Relaxed structures from a DFT study of PO adsorbed on Si-terminated IrSi(011) (axes b < a < c)

They can include metastable forms and reference structures, such as a clean host or a free molecule. Learned potentials proposed many of the starting structures, and made any amorphous part.

A slab (Ir48OPSi48), relaxed in rev-vdW-DF2 with the first 48 atoms held:
98
Lattice="13.176 0 0 -5.5698 11.9409 0 0 0 22.5" pbc="T T F"
Si 6.923 2.416 6
Si -0.296 2.818 6
Si 2.237 5.401 6
Si 8.194 5.803 6
Si -2.449 8.386 6
Si 3.507 8.788 6
Si 6.04 11.371 6
Si -1.179 11.774 6
Ir 0.398 0.6 6.788
Ir 4.62 2.107 6.788
Ir 8.888 3.585 6.788
Ir -0.066 5.092 6.788
Ir 4.201 6.571 6.788
Ir 8.423 8.078 6.788
Ir -0.485 9.556 6.788
Ir 3.737 11.063 6.788
Ir 6.696 0.194 7.05
Ir 10.963 1.672 7.05
Ir 2.009 3.179 7.05
Ir 6.277 4.657 7.05
Ir -2.677 6.164 7.05
Ir 1.59 7.643 7.05
Ir 5.812 9.15 7.05
Ir -3.096 10.628 7.05
Si 2.703 0.961 7.837
Si 8.66 1.364 7.837
Si 11.193 3.947 7.837
Si 3.973 4.349 7.837
Si 6.506 6.932 7.837
Si -0.713 7.334 7.837
Si 1.82 9.917 7.837
Si 7.777 10.319 7.837
Si 12.434 0.724 8.916
Si 5.215 1.126 8.916
Si 7.747 3.709 8.916
Si 0.528 4.111 8.916
Si 3.061 6.694 8.916
Si 9.018 7.096 8.916
Si -1.625 9.68 8.916
Si 4.331 10.082 8.916
Ir 10.131 0.415 9.704
Ir 1.222 1.894 9.704
Ir 5.444 3.401 9.704
Ir 9.712 4.879 9.704
Ir 0.758 6.386 9.704
Ir 5.025 7.864 9.704
Ir -3.929 9.371 9.704
Ir 0.339 10.849 9.704
Ir 7.526 1.503 9.916
Ir -1.371 2.983 9.915
Ir 2.836 4.492 9.916
Ir 7.111 5.956 9.908
Ir -1.846 7.476 9.911
Ir 2.422 8.951 9.921
Ir 6.636 10.454 9.913
Ir -2.259 11.934 9.927
Si 3.508 2.285 10.738
Si 9.511 2.651 10.741
Si -1.174 5.262 10.746
Si 7.305 8.252 10.736
Si -4.56 11.607 10.724
Si 4.819 5.643 10.75
Si 0.099 8.633 10.789
Si 2.636 11.229 10.755
Si 0.131 2.134 11.885
Si 6.159 2.52 11.884
Si 8.612 5.123 11.873
Si 1.456 5.509 11.886
Si 3.925 8.137 11.893
Si -3.223 8.489 11.855
Si -0.72 11.112 11.867
Si 5.294 11.449 11.894
Ir 6.869 0.303 12.615
Ir 11.013 1.85 12.575
Ir 2.164 3.292 12.605
Ir 6.3 4.853 12.598
Ir -2.514 6.271 12.577
Ir 1.568 7.869 12.587
Ir 6.001 9.243 12.635
Ir -2.973 10.812 12.642
Ir 8.019 7.31 12.735
Ir 4.216 1.367 12.783
Ir 8.397 2.888 12.808
Ir -0.479 4.339 12.811
Ir 3.687 5.895 12.807
Ir 3.336 10.316 12.82
Ir 7.548 11.789 12.81
Ir -1.015 8.871 13.104
Si 9.138 0.658 13.42
Si 1.866 1.081 13.409
Si 4.421 3.643 13.405
Si 10.37 4.05 13.415
Si -0.279 6.612 13.445
Si 5.687 7.042 13.42
Si 1.025 10.05 13.463
Si 8.256 9.56 13.596
P -2.506 9.875 14.71
O -4.041 9.296 15.053

A slab (Ir48OPSi48), relaxed in rev-vdW-DF2 with the first 48 atoms held:
98
Lattice="13.176 0 0 -5.5698 11.9409 0 0 0 22.5" pbc="T T F"
Si 6.923 2.416 6
Si -0.296 2.818 6
Si 2.237 5.401 6
Si 8.194 5.803 6
Si -2.449 8.386 6
Si 3.507 8.788 6
Si 6.04 11.371 6
Si -1.179 11.774 6
Ir 0.398 0.6 6.788
Ir 4.62 2.107 6.788
Ir 8.888 3.585 6.788
Ir -0.066 5.092 6.788
Ir 4.201 6.571 6.788
Ir 8.423 8.078 6.788
Ir -0.485 9.556 6.788
Ir 3.737 11.063 6.788
Ir 6.696 0.194 7.05
Ir 10.963 1.672 7.05
Ir 2.009 3.179 7.05
Ir 6.277 4.657 7.05
Ir -2.677 6.164 7.05
Ir 1.59 7.643 7.05
Ir 5.812 9.15 7.05
Ir -3.096 10.628 7.05
Si 2.703 0.961 7.837
Si 8.66 1.364 7.837
Si 11.193 3.947 7.837
Si 3.973 4.349 7.837
Si 6.506 6.932 7.837
Si -0.713 7.334 7.837
Si 1.82 9.917 7.837
Si 7.777 10.319 7.837
Si 12.434 0.724 8.916
Si 5.215 1.126 8.916
Si 7.747 3.709 8.916
Si 0.528 4.111 8.916
Si 3.061 6.694 8.916
Si 9.018 7.096 8.916
Si -1.625 9.68 8.916
Si 4.331 10.082 8.916
Ir 10.131 0.415 9.704
Ir 1.222 1.894 9.704
Ir 5.444 3.401 9.704
Ir 9.712 4.879 9.704
Ir 0.758 6.386 9.704
Ir 5.025 7.864 9.704
Ir -3.929 9.371 9.704
Ir 0.339 10.849 9.704
Ir -1.367 2.973 9.896
Ir 2.84 4.49 9.914
Ir 7.11 5.955 9.914
Ir -1.848 7.475 9.918
Ir 2.424 8.943 9.909
Ir 6.639 10.455 9.906
Ir -2.257 11.937 9.918
Ir 7.533 1.52 9.977
Si 3.497 2.275 10.742
Si 9.552 2.64 10.71
Si -1.175 5.255 10.736
Si 7.318 8.237 10.733
Si 0.132 8.625 10.738
Si 2.642 11.221 10.739
Si -4.558 11.608 10.734
Si 4.816 5.639 10.754
Si 6.079 2.511 11.836
Si 0.099 2.131 11.877
Si 8.573 5.097 11.894
Si 1.44 5.468 11.885
Si 3.899 8.099 11.877
Si -3.243 8.451 11.884
Si -0.775 11.096 11.884
Si 5.244 11.439 11.862
Ir 10.957 1.835 12.558
Ir 2.145 3.261 12.597
Ir 6.269 4.836 12.61
Ir -2.554 6.221 12.581
Ir 1.594 7.812 12.581
Ir 5.953 9.232 12.567
Ir -3.09 10.798 12.576
Ir 6.798 0.298 12.676
Ir 4.177 1.353 12.811
Ir 8.304 2.814 12.78
Ir -0.509 4.318 12.79
Ir 3.67 5.865 12.812
Ir 7.99 7.308 12.793
Ir -1.009 8.841 12.79
Ir 3.311 10.309 12.787
Ir 7.476 11.822 12.793
Si 1.84 1.043 13.416
Si 4.389 3.632 13.438
Si 10.313 3.989 13.414
Si -0.294 6.596 13.4
Si 5.652 7.028 13.417
Si 8.208 9.588 13.407
Si 0.981 9.991 13.417
Si 9.257 0.562 13.632
P 7.24 1.609 14.605
O 8.618 0.838 15.197

A slab (Ir48OPSi48), relaxed in rev-vdW-DF2 with the first 48 atoms held:
98
Lattice="13.176 0 0 -5.5698 11.9409 0 0 0 22.5" pbc="T T F"
Si 6.923 2.416 6
Si -0.296 2.818 6
Si 2.237 5.401 6
Si 8.194 5.803 6
Si -2.449 8.386 6
Si 3.507 8.788 6
Si 6.04 11.371 6
Si -1.179 11.774 6
Ir 0.398 0.6 6.788
Ir 4.62 2.107 6.788
Ir 8.888 3.585 6.788
Ir -0.066 5.092 6.788
Ir 4.201 6.571 6.788
Ir 8.423 8.078 6.788
Ir -0.485 9.556 6.788
Ir 3.737 11.063 6.788
Ir 6.696 0.194 7.05
Ir 10.963 1.672 7.05
Ir 2.009 3.179 7.05
Ir 6.277 4.657 7.05
Ir -2.677 6.164 7.05
Ir 1.59 7.643 7.05
Ir 5.812 9.15 7.05
Ir -3.096 10.628 7.05
Si 2.703 0.961 7.837
Si 8.66 1.364 7.837
Si 11.193 3.947 7.837
Si 3.973 4.349 7.837
Si 6.506 6.932 7.837
Si -0.713 7.334 7.837
Si 1.82 9.917 7.837
Si 7.777 10.319 7.837
Si 12.434 0.724 8.916
Si 5.215 1.126 8.916
Si 7.747 3.709 8.916
Si 0.528 4.111 8.916
Si 3.061 6.694 8.916
Si 9.018 7.096 8.916
Si -1.625 9.68 8.916
Si 4.331 10.082 8.916
Ir 10.131 0.415 9.704
Ir 1.222 1.894 9.704
Ir 5.444 3.401 9.704
Ir 9.712 4.879 9.704
Ir 0.758 6.386 9.704
Ir 5.025 7.864 9.704
Ir -3.929 9.371 9.704
Ir 0.339 10.849 9.704
Ir 3.321 0.003 9.916
Ir 7.521 1.499 9.913
Ir -1.372 2.974 9.904
Ir 2.832 4.483 9.916
Ir 7.112 5.962 9.917
Ir -1.849 7.471 9.914
Ir 2.427 8.947 9.911
Ir 6.629 10.447 9.909
Si 3.484 2.287 10.745
Si 9.499 2.654 10.732
Si -1.167 5.248 10.736
Si 4.818 5.633 10.746
Si 0.131 8.619 10.735
Si 2.617 11.227 10.749
Si -4.556 11.622 10.663
Si 7.311 8.239 10.757
Si -0.747 11.08 11.847
Si 0.14 2.107 11.899
Si 6.134 2.484 11.881
Si 8.583 5.122 11.887
Si 1.456 5.446 11.888
Si 3.909 8.097 11.89
Si -3.261 8.435 11.884
Si 5.215 11.418 11.867
Ir 10.979 1.825 12.54
Ir -3.07 10.747 12.477
Ir 6.844 0.28 12.613
Ir 2.148 3.229 12.641
Ir 6.284 4.819 12.598
Ir -2.524 6.235 12.57
Ir 1.598 7.797 12.571
Ir 5.967 9.217 12.599
Ir 7.467 11.786 12.66
Ir 4.181 1.312 12.75
Ir 8.376 2.87 12.8
Ir -0.49 4.304 12.798
Ir 3.684 5.845 12.804
Ir 8.004 7.324 12.807
Ir -0.992 8.835 12.807
Ir 3.303 10.286 12.81
Si 9.1 0.636 13.415
Si 4.4 3.59 13.42
Si 10.352 4.021 13.399
Si -0.277 6.589 13.412
Si 5.658 7.012 13.425
Si 0.975 9.997 13.417
Si 1.792 1.007 13.623
Si 8.172 9.622 13.58
P -3.051 10.922 14.825
O -4.415 9.986 15.138

A slab (Ir48OPSi48), relaxed in rev-vdW-DF2 with the first 48 atoms held:
98
Lattice="13.176 0 0 -5.5698 11.9409 0 0 0 22.5" pbc="T T F"
Si 6.923 2.416 6
Si -0.296 2.818 6
Si 2.237 5.401 6
Si 8.194 5.803 6
Si -2.449 8.386 6
Si 3.507 8.788 6
Si 6.04 11.371 6
Si -1.179 11.774 6
Ir 0.398 0.6 6.788
Ir 4.62 2.107 6.788
Ir 8.888 3.585 6.788
Ir -0.066 5.092 6.788
Ir 4.201 6.571 6.788
Ir 8.423 8.078 6.788
Ir -0.485 9.556 6.788
Ir 3.737 11.063 6.788
Ir 6.696 0.194 7.05
Ir 10.963 1.672 7.05
Ir 2.009 3.179 7.05
Ir 6.277 4.657 7.05
Ir -2.677 6.164 7.05
Ir 1.59 7.643 7.05
Ir 5.812 9.15 7.05
Ir -3.096 10.628 7.05
Si 2.703 0.961 7.837
Si 8.66 1.364 7.837
Si 11.193 3.947 7.837
Si 3.973 4.349 7.837
Si 6.506 6.932 7.837
Si -0.713 7.334 7.837
Si 1.82 9.917 7.837
Si 7.777 10.319 7.837
Si 12.434 0.724 8.916
Si 5.215 1.126 8.916
Si 7.747 3.709 8.916
Si 0.528 4.111 8.916
Si 3.061 6.694 8.916
Si 9.018 7.096 8.916
Si -1.625 9.68 8.916
Si 4.331 10.082 8.916
Ir 10.131 0.415 9.704
Ir 1.222 1.894 9.704
Ir 5.444 3.401 9.704
Ir 9.712 4.879 9.704
Ir 0.758 6.386 9.704
Ir 5.025 7.864 9.704
Ir -3.929 9.371 9.704
Ir 0.339 10.849 9.704
Ir 7.524 1.505 9.909
Ir -1.376 2.972 9.911
Ir 2.844 4.494 9.92
Ir 7.103 5.934 9.898
Ir -1.85 7.477 9.904
Ir 2.424 8.944 9.914
Ir 6.642 10.47 9.91
Ir -2.261 11.928 9.917
Si 3.51 2.275 10.749
Si 9.509 2.641 10.745
Si -1.165 5.253 10.73
Si 7.325 8.241 10.659
Si 0.121 8.625 10.741
Si 2.625 11.226 10.732
Si -4.526 11.585 10.741
Si 4.822 5.631 10.773
Si 5.231 11.469 11.844
Si 0.113 2.141 11.885
Si 6.13 2.491 11.889
Si 8.582 5.079 11.868
Si 1.467 5.471 11.893
Si 3.901 8.055 11.886
Si -3.28 8.48 11.907
Si -0.811 11.089 11.893
Ir 5.907 9.241 12.448
Ir -2.541 6.246 12.532
Ir 6.838 0.268 12.573
Ir 10.983 1.842 12.598
Ir 2.158 3.261 12.609
Ir 6.283 4.82 12.605
Ir 1.59 7.816 12.579
Ir -3.119 10.771 12.647
Ir 7.958 7.272 12.651
Ir 7.471 11.808 12.739
Ir 4.185 1.338 12.801
Ir 8.375 2.861 12.811
Ir -0.495 4.329 12.799
Ir 3.697 5.876 12.831
Ir -1.021 8.841 12.804
Ir 3.305 10.293 12.794
Si 9.094 0.628 13.417
Si 1.835 1.025 13.423
Si 4.412 3.616 13.432
Si 10.351 4.038 13.406
Si -0.291 6.607 13.402
Si 0.961 10.002 13.409
Si 5.721 7.006 13.633
Si 8.139 9.535 13.578
P 5.798 9.019 14.838
O 7.431 9.373 15.127
